Relaxed structures from a DFT study of a free-standing 0.96 nm diameter [100] nanowire of CoAl (Pm-3m); 18 atoms per repeat

They can include metastable forms, forms that only their symmetry keeps from distorting, and reference structures, such as a clean host or a free molecule. Many lattices were held, and may come from another functional.

A wire (9 Al and 9 Co atoms), relaxed in PBEsol:
18
Lattice="2.8232 0 0 0 20.3 0 0 -10.15 17.5803" pbc="T F F"
Co 0 7.293 5.043
Co 0 4.781 5.104
Al 1.412 8.753 6.186
Al 1.412 3.236 6.276
Al 1.412 6.066 6.469
Co 0 1.986 7.752
Co 0 4.682 7.828
Co 0 7.609 7.788
Al 1.412 0.614 9.106
Al 1.412 3.305 9.213
Al 1.412 6.088 9.212
Al 1.412 8.833 9.29
Co 0 1.895 10.546
Co 0 4.696 10.643
Co 0 7.472 10.563
Al 1.412 3.117 12.024
Al 1.412 6.25 12.051
Co 0 4.674 13.128

A wire (9 Al and 9 Co atoms, net moment 2.8 μB), relaxed in PBEsol:
18
Lattice="2.8232 0 0 0 20.3 0 0 -10.15 17.5803" pbc="T F F"
Co 0 7.206 4.908
Co 0 4.855 4.987
Al 1.412 8.697 6.164
Al 1.412 3.291 6.285
Al 1.412 6.063 6.485
Co 0 2.021 7.749
Co 0 4.7 7.849
Co 0 7.596 7.794
Al 1.412 0.633 9.093
Al 1.412 3.315 9.23
Al 1.412 6.093 9.245
Al 1.412 8.823 9.31
Co 0 1.898 10.552
Co 0 7.469 10.604
Co 0 4.695 10.669
Al 1.412 3.117 12.042
Al 1.412 6.221 12.082
Co 0 4.656 13.174
